Relaxed structures: Pm-3m ErMg(110) on I-42m Cu2ZnGeS4(110)

2 cells of ErMg(110) on 1 of Cu2ZnGeS4(110), with [1-1-1] along [1-11]; the film is strained by −0.2% and −0.7% in the plane and +0.4% along its normal. The learned potential PET-MAD placed the film on the substrate, for up to three pairs of terminations. DFT then relaxed up to 6 Å on each side of the interface, with the rest of the substrate held and the rest of the film rigid, and the same atoms of each slab alone.

The interface (12 Cu, 10 Er, 6 Ge, 10 Mg, 24 S and 6 Zn atoms), relaxed in r2SCAN+rVV10:
68
Lattice="6.4677 0 0 -2.1862 6.0871 0 0 0 48" pbc="T T F"
S -1.234 5.562 6.793
Cu -0.775 3.652 7.524
S 2.104 5.486 8.629
Ge 4.291 6.004 8.683
S -0.021 2.22 8.882
Zn 1.931 3.352 9.287
S -1.106 5.361 10.607
Cu 1.097 5.988 10.597
Cu -1.104 3.1 10.709
S 3.255 2.241 10.774
Zn 0 0 12.549
S 0.002 2.342 12.549
Ge 2.141 3.044 12.549
S 2.079 5.294 12.549
Cu 3.234 0 14.409
S 3.241 2.269 14.354
Cu -1.093 3.044 14.409
S -1.086 5.313 14.465
Ge 0 0 16.27
S -0.062 2.25 16.27
Zn 2.141 3.044 16.27
S 2.143 5.385 16.27
Cu 3.234 0 18.13
Cu -1.093 3.044 18.13
S -1.086 5.313 18.075
S 3.241 2.269 18.186
Zn 0 0 19.991
S 0.002 2.342 19.991
Ge 2.141 3.044 19.991
S 2.079 5.294 19.991
S 3.241 2.269 21.796
Cu 3.234 0 21.852
Cu -1.093 3.044 21.852
S -1.086 5.313 21.907
Ge 6.456 0.012 23.724
S -0.035 2.27 23.688
Zn 2.219 3.054 23.687
S 2.128 5.41 23.745
Cu 3.274 0.155 25.604
S 3.289 2.406 25.624
Cu -0.936 3.189 25.57
S -1.087 5.46 25.596
Ge 1.275 3.01 26.722
S 2.035 5.137 27.488
Zn 4.492 5.324 27.809
S 1.865 1.857 28.669
Cu 0.271 5.719 28.783
S 4.897 2.369 29.683
Er 2.764 3.982 29.907
Er 0.388 0.908 30.547
Mg -0.421 4.191 30.717
Mg 3.545 0.751 30.829
Mg 1.585 2.569 32.993
Mg 3.557 5.431 33.029
Er 4.785 2.493 33.132
Er 0.358 5.538 33.334
Er 0.416 0.965 35.857
Mg 3.65 0.965 35.857
Mg -0.677 4.008 35.857
Er 2.557 4.008 35.857
Mg 1.493 2.484 38.509
Mg 3.633 5.527 38.509
Er 4.723 2.482 38.604
Er 0.395 5.525 38.604
Er 0.427 0.958 41.139
Er 2.568 4.001 41.139
Mg 3.664 0.959 41.307
Mg -0.663 4.002 41.307

The slab of I-42m Cu2ZnGeS4(110) alone (12 Cu, 6 Ge, 24 S and 6 Zn atoms), relaxed in r2SCAN+rVV10:
48
Lattice="6.4677 0 0 -2.1862 6.0871 0 0 0 35.84" pbc="T T F"
S -1.234 5.562 6.579
Cu -0.775 3.652 7.311
S 2.104 5.486 8.416
Ge 4.291 6.004 8.47
S -0.021 2.22 8.669
Zn 1.931 3.352 9.073
S -1.106 5.361 10.393
Cu 1.097 5.988 10.383
Cu -1.104 3.1 10.495
S 3.255 2.241 10.56
Zn 0 0 12.335
S 0.002 2.342 12.335
Ge 2.141 3.044 12.335
S 2.079 5.294 12.335
S 3.241 2.269 14.14
Cu 3.234 0 14.196
Cu -1.093 3.044 14.196
S -1.086 5.313 14.252
Ge 0 0 16.057
S -0.062 2.25 16.057
Zn 2.141 3.044 16.057
S 2.143 5.385 16.057
Cu 3.234 0 17.917
Cu -1.093 3.044 17.917
S -1.086 5.313 17.861
S 3.241 2.269 17.973
Zn 0 0 19.778
S 0.002 2.342 19.778
Ge 2.141 3.044 19.778
S 2.079 5.294 19.778
Cu 3.234 0 21.638
S 3.241 2.269 21.582
Cu -1.093 3.044 21.638
S -1.086 5.313 21.694
Ge 6.465 0.003 23.472
S -0.081 2.256 23.533
Zn 2.137 3.04 23.523
S 2.141 5.39 23.495
S -1.07 5.29 25.266
Cu 3.235 0.047 25.356
S 3.213 2.311 25.454
Cu -1.06 2.96 25.487
Zn 6.258 0.294 26.766
S 2.12 5.255 27.175
S -0.036 2.425 27.436
Ge 2.153 2.953 27.378
Cu 3.562 0.604 28.526
S 3.107 2.519 29.261

The strained slab of Pm-3m ErMg(110) alone (10 Er and 10 Mg atoms), relaxed in r2SCAN+rVV10:
20
Lattice="6.4677 0 0 -2.1862 6.0871 0 0 0 24" pbc="T T F"
Mg 3.777 0.958 6.573
Mg -0.55 4.001 6.573
Er 0.543 0.958 6.878
Er 2.684 4.001 6.878
Er 4.846 2.48 9.252
Er 0.52 5.523 9.252
Mg 1.612 2.479 9.432
Mg 3.753 5.524 9.432
Er 0.538 0.961 12.004
Mg 3.772 0.961 12.004
Mg -0.555 4.005 12.004
Er 2.679 4.005 12.004
Mg 1.615 2.48 14.656
Mg 3.755 5.524 14.656
Er 4.844 2.478 14.751
Er 0.517 5.522 14.751
Er 0.549 0.954 17.286
Er 2.689 3.998 17.286
Mg 3.786 0.955 17.454
Mg -0.541 3.999 17.454
